Relaxed structures from a DFT study of IrF2 adsorbed on Ir(111)

They can include metastable forms and reference structures, such as a clean host or a free molecule. Learned potentials proposed many of the starting structures, and made any amorphous part.

A slab (F2Ir97), relaxed in rev-vdW-DF2 with the first 64 atoms held:
99
Lattice="10.9144 0 0 -5.4572 9.4522 0 0 0 27.5" pbc="T T F"
Ir 1.364 0.788 6
Ir 4.093 0.788 6
Ir 6.822 0.788 6
Ir 9.55 0.788 6
Ir 0 3.151 6
Ir 2.729 3.151 6
Ir 5.457 3.151 6
Ir 8.186 3.151 6
Ir -1.364 5.514 6
Ir 1.364 5.514 6
Ir 4.093 5.514 6
Ir 6.822 5.514 6
Ir -2.729 7.877 6
Ir 0 7.877 6
Ir 2.729 7.877 6
Ir 5.457 7.877 6
Ir 0 0 8.228
Ir 2.729 0 8.228
Ir 5.457 0 8.228
Ir 8.186 0 8.228
Ir -1.364 2.363 8.228
Ir 1.364 2.363 8.228
Ir 4.093 2.363 8.228
Ir 6.822 2.363 8.228
Ir -2.729 4.726 8.228
Ir 0 4.726 8.228
Ir 2.729 4.726 8.228
Ir 5.457 4.726 8.228
Ir -4.093 7.089 8.228
Ir -1.364 7.089 8.228
Ir 1.364 7.089 8.228
Ir 4.093 7.089 8.228
Ir 0 1.575 10.456
Ir 2.729 1.575 10.456
Ir 5.457 1.575 10.456
Ir 8.186 1.575 10.456
Ir -1.364 3.938 10.456
Ir 1.364 3.938 10.456
Ir 4.093 3.938 10.456
Ir 6.822 3.938 10.456
Ir -2.729 6.301 10.456
Ir 0 6.301 10.456
Ir 2.729 6.301 10.456
Ir 5.457 6.301 10.456
Ir -4.093 8.665 10.456
Ir -1.364 8.665 10.456
Ir 1.364 8.665 10.456
Ir 4.093 8.665 10.456
Ir 1.364 0.788 12.684
Ir 4.093 0.788 12.684
Ir 6.822 0.788 12.684
Ir 9.55 0.788 12.684
Ir 0 3.151 12.684
Ir 2.729 3.151 12.684
Ir 5.457 3.151 12.684
Ir 8.186 3.151 12.684
Ir -1.364 5.514 12.684
Ir 1.364 5.514 12.684
Ir 4.093 5.514 12.684
Ir 6.822 5.514 12.684
Ir -2.729 7.877 12.684
Ir 0 7.877 12.684
Ir 2.729 7.877 12.684
Ir 5.457 7.877 12.684
Ir -1.362 2.362 14.899
Ir 1.368 2.375 14.902
Ir 4.095 2.362 14.903
Ir 6.825 2.357 14.894
Ir -2.723 4.722 14.893
Ir 0.006 4.747 14.925
Ir 2.735 4.745 14.918
Ir 5.464 4.721 14.893
Ir -4.091 7.088 14.9
Ir -1.352 7.088 14.901
Ir 1.367 7.091 14.896
Ir 4.088 7.084 14.904
Ir -2.722 9.448 14.895
Ir 0.007 9.438 14.91
Ir 2.725 9.435 14.917
Ir 5.454 9.447 14.892
Ir 0.01 1.564 17.08
Ir 2.737 1.562 17.082
Ir 5.475 1.567 17.082
Ir 8.196 1.565 17.085
Ir -1.366 3.918 17.083
Ir 1.379 3.903 17.088
Ir 4.121 3.912 17.084
Ir 6.836 3.926 17.083
Ir -2.728 6.29 17.078
Ir 5.486 6.292 17.081
Ir -4.084 8.659 17.081
Ir -1.384 8.674 17.08
Ir 1.375 8.725 17.149
Ir 4.13 8.672 17.081
Ir -0.073 6.247 17.157
Ir 2.835 6.24 17.156
Ir 1.388 6.882 18.988
F 1.441 8.233 20.344
F 1.326 5.71 20.502

A slab (F2Ir97), relaxed in rev-vdW-DF2 with the first 64 atoms held:
99
Lattice="10.9144 0 0 -5.4572 9.4522 0 0 0 27.5" pbc="T T F"
Ir 1.364 0.788 6
Ir 4.093 0.788 6
Ir 6.822 0.788 6
Ir 9.55 0.788 6
Ir 0 3.151 6
Ir 2.729 3.151 6
Ir 5.457 3.151 6
Ir 8.186 3.151 6
Ir -1.364 5.514 6
Ir 1.364 5.514 6
Ir 4.093 5.514 6
Ir 6.822 5.514 6
Ir -2.729 7.877 6
Ir 0 7.877 6
Ir 2.729 7.877 6
Ir 5.457 7.877 6
Ir 0 0 8.228
Ir 2.729 0 8.228
Ir 5.457 0 8.228
Ir 8.186 0 8.228
Ir -1.364 2.363 8.228
Ir 1.364 2.363 8.228
Ir 4.093 2.363 8.228
Ir 6.822 2.363 8.228
Ir -2.729 4.726 8.228
Ir 0 4.726 8.228
Ir 2.729 4.726 8.228
Ir 5.457 4.726 8.228
Ir -4.093 7.089 8.228
Ir -1.364 7.089 8.228
Ir 1.364 7.089 8.228
Ir 4.093 7.089 8.228
Ir 0 1.575 10.456
Ir 2.729 1.575 10.456
Ir 5.457 1.575 10.456
Ir 8.186 1.575 10.456
Ir -1.364 3.938 10.456
Ir 1.364 3.938 10.456
Ir 4.093 3.938 10.456
Ir 6.822 3.938 10.456
Ir -2.729 6.301 10.456
Ir 0 6.301 10.456
Ir 2.729 6.301 10.456
Ir 5.457 6.301 10.456
Ir -4.093 8.665 10.456
Ir -1.364 8.665 10.456
Ir 1.364 8.665 10.456
Ir 4.093 8.665 10.456
Ir 1.364 0.788 12.684
Ir 4.093 0.788 12.684
Ir 6.822 0.788 12.684
Ir 9.55 0.788 12.684
Ir 0 3.151 12.684
Ir 2.729 3.151 12.684
Ir 5.457 3.151 12.684
Ir 8.186 3.151 12.684
Ir -1.364 5.514 12.684
Ir 1.364 5.514 12.684
Ir 4.093 5.514 12.684
Ir 6.822 5.514 12.684
Ir -2.729 7.877 12.684
Ir 0 7.877 12.684
Ir 2.729 7.877 12.684
Ir 5.457 7.877 12.684
Ir -1.361 2.358 14.894
Ir 1.366 2.363 14.899
Ir 4.096 2.375 14.901
Ir 6.823 2.362 14.903
Ir -2.722 4.721 14.893
Ir 0.005 4.723 14.893
Ir 2.735 4.747 14.925
Ir 5.463 4.745 14.918
Ir -1.363 7.087 14.901
Ir 1.377 7.088 14.901
Ir 4.095 7.091 14.897
Ir 6.816 7.084 14.905
Ir -2.732 9.447 14.892
Ir 0.006 9.448 14.895
Ir 2.735 9.438 14.909
Ir 5.454 9.435 14.917
Ir 0.01 1.566 17.085
Ir 2.739 1.565 17.08
Ir 5.465 1.562 17.081
Ir 8.203 1.567 17.081
Ir -1.35 3.926 17.083
Ir 1.363 3.919 17.083
Ir 4.108 3.901 17.087
Ir 6.848 3.913 17.084
Ir -2.699 6.292 17.082
Ir 0.001 6.291 17.078
Ir -4.056 8.673 17.081
Ir -1.356 8.66 17.082
Ir 1.344 8.675 17.079
Ir 2.656 6.248 17.157
Ir 5.565 6.241 17.156
Ir 4.101 8.729 17.15
Ir 4.12 6.891 18.985
F 4.17 8.23 20.353
F 4.054 5.706 20.49

A slab (F2Ir97), relaxed in rev-vdW-DF2 with the first 64 atoms held:
99
Lattice="10.9144 0 0 -5.4572 9.4522 0 0 0 27.5" pbc="T T F"
Ir 1.364 0.788 6
Ir 4.093 0.788 6
Ir 6.822 0.788 6
Ir 9.55 0.788 6
Ir 0 3.151 6
Ir 2.729 3.151 6
Ir 5.457 3.151 6
Ir 8.186 3.151 6
Ir -1.364 5.514 6
Ir 1.364 5.514 6
Ir 4.093 5.514 6
Ir 6.822 5.514 6
Ir -2.729 7.877 6
Ir 0 7.877 6
Ir 2.729 7.877 6
Ir 5.457 7.877 6
Ir 0 0 8.228
Ir 2.729 0 8.228
Ir 5.457 0 8.228
Ir 8.186 0 8.228
Ir -1.364 2.363 8.228
Ir 1.364 2.363 8.228
Ir 4.093 2.363 8.228
Ir 6.822 2.363 8.228
Ir -2.729 4.726 8.228
Ir 0 4.726 8.228
Ir 2.729 4.726 8.228
Ir 5.457 4.726 8.228
Ir -4.093 7.089 8.228
Ir -1.364 7.089 8.228
Ir 1.364 7.089 8.228
Ir 4.093 7.089 8.228
Ir 0 1.575 10.456
Ir 2.729 1.575 10.456
Ir 5.457 1.575 10.456
Ir 8.186 1.575 10.456
Ir -1.364 3.938 10.456
Ir 1.364 3.938 10.456
Ir 4.093 3.938 10.456
Ir 6.822 3.938 10.456
Ir -2.729 6.301 10.456
Ir 0 6.301 10.456
Ir 2.729 6.301 10.456
Ir 5.457 6.301 10.456
Ir -4.093 8.665 10.456
Ir -1.364 8.665 10.456
Ir 1.364 8.665 10.456
Ir 4.093 8.665 10.456
Ir 1.364 0.788 12.684
Ir 4.093 0.788 12.684
Ir 6.822 0.788 12.684
Ir 9.55 0.788 12.684
Ir 0 3.151 12.684
Ir 2.729 3.151 12.684
Ir 5.457 3.151 12.684
Ir 8.186 3.151 12.684
Ir -1.364 5.514 12.684
Ir 1.364 5.514 12.684
Ir 4.093 5.514 12.684
Ir 6.822 5.514 12.684
Ir -2.729 7.877 12.684
Ir 0 7.877 12.684
Ir 2.729 7.877 12.684
Ir 5.457 7.877 12.684
Ir 0.003 -0.001 14.892
Ir 2.728 0.001 14.893
Ir 5.457 0.004 14.885
Ir -1.362 2.362 14.896
Ir 1.366 2.361 14.892
Ir 4.1 2.38 14.917
Ir 6.825 2.373 14.915
Ir 0.005 4.726 14.895
Ir 2.744 4.72 14.922
Ir 5.459 4.725 14.905
Ir 8.179 4.718 14.915
Ir -1.368 7.088 14.885
Ir 1.384 7.078 14.92
Ir 4.106 7.079 14.922
Ir 6.81 7.075 14.917
Ir 2.731 9.448 14.895
Ir 0.011 1.569 17.082
Ir 2.732 1.57 17.076
Ir 5.464 1.551 17.073
Ir 8.204 1.555 17.08
Ir -1.337 3.933 17.08
Ir 1.344 3.921 17.079
Ir 6.878 3.906 17.104
Ir -2.704 6.308 17.073
Ir -0.02 6.304 17.077
Ir 2.681 6.329 17.099
Ir -4.086 8.664 17.076
Ir -1.361 8.663 17.074
Ir 1.352 8.68 17.077
Ir 4.098 8.691 17.079
Ir 4.06 3.889 17.162
Ir 5.483 6.355 17.162
Ir 4.775 5.12 19.203
F 6.493 4.127 19.3
F 3.06 6.111 19.317

A slab (F2Ir97), relaxed in rev-vdW-DF2 with the first 64 atoms held:
99
Lattice="10.9144 0 0 -5.4572 9.4522 0 0 0 27.5" pbc="T T F"
Ir 1.364 0.788 6
Ir 4.093 0.788 6
Ir 6.822 0.788 6
Ir 9.55 0.788 6
Ir 0 3.151 6
Ir 2.729 3.151 6
Ir 5.457 3.151 6
Ir 8.186 3.151 6
Ir -1.364 5.514 6
Ir 1.364 5.514 6
Ir 4.093 5.514 6
Ir 6.822 5.514 6
Ir -2.729 7.877 6
Ir 0 7.877 6
Ir 2.729 7.877 6
Ir 5.457 7.877 6
Ir 0 0 8.228
Ir 2.729 0 8.228
Ir 5.457 0 8.228
Ir 8.186 0 8.228
Ir -1.364 2.363 8.228
Ir 1.364 2.363 8.228
Ir 4.093 2.363 8.228
Ir 6.822 2.363 8.228
Ir -2.729 4.726 8.228
Ir 0 4.726 8.228
Ir 2.729 4.726 8.228
Ir 5.457 4.726 8.228
Ir -4.093 7.089 8.228
Ir -1.364 7.089 8.228
Ir 1.364 7.089 8.228
Ir 4.093 7.089 8.228
Ir 0 1.575 10.456
Ir 2.729 1.575 10.456
Ir 5.457 1.575 10.456
Ir 8.186 1.575 10.456
Ir -1.364 3.938 10.456
Ir 1.364 3.938 10.456
Ir 4.093 3.938 10.456
Ir 6.822 3.938 10.456
Ir -2.729 6.301 10.456
Ir 0 6.301 10.456
Ir 2.729 6.301 10.456
Ir 5.457 6.301 10.456
Ir -4.093 8.665 10.456
Ir -1.364 8.665 10.456
Ir 1.364 8.665 10.456
Ir 4.093 8.665 10.456
Ir 1.364 0.788 12.684
Ir 4.093 0.788 12.684
Ir 6.822 0.788 12.684
Ir 9.55 0.788 12.684
Ir 0 3.151 12.684
Ir 2.729 3.151 12.684
Ir 5.457 3.151 12.684
Ir 8.186 3.151 12.684
Ir -1.364 5.514 12.684
Ir 1.364 5.514 12.684
Ir 4.093 5.514 12.684
Ir 6.822 5.514 12.684
Ir -2.729 7.877 12.684
Ir 0 7.877 12.684
Ir 2.729 7.877 12.684
Ir 5.457 7.877 12.684
Ir -1.359 2.381 14.917
Ir 1.367 2.36 14.902
Ir 4.096 2.356 14.896
Ir 6.825 2.36 14.898
Ir -2.722 4.73 14.907
Ir 0.004 4.728 14.904
Ir 2.735 4.722 14.896
Ir 5.46 4.722 14.895
Ir -4.079 7.085 14.906
Ir -1.362 7.078 14.892
Ir 1.356 7.081 14.907
Ir 4.095 7.088 14.894
Ir -2.713 9.436 14.924
Ir -0.009 9.437 14.927
Ir -5.452 9.45 14.895
Ir 2.73 9.45 14.892
Ir 0.01 1.569 17.081
Ir 2.738 1.569 17.086
Ir 5.473 1.567 17.086
Ir 8.199 1.57 17.081
Ir 1.409 3.899 17.085
Ir 4.108 3.925 17.083
Ir 6.803 3.905 17.081
Ir -1.353 3.952 17.134
Ir -2.796 6.276 17.135
Ir 0.093 6.266 17.133
Ir 2.747 6.298 17.074
Ir 5.459 6.293 17.072
Ir -4.108 8.662 17.077
Ir -1.356 8.656 17.112
Ir 1.396 8.663 17.076
Ir 4.1 8.662 17.077
Ir -1.353 5.884 19.142
F -1.351 7.912 19.256
F -1.349 4.349 20.223
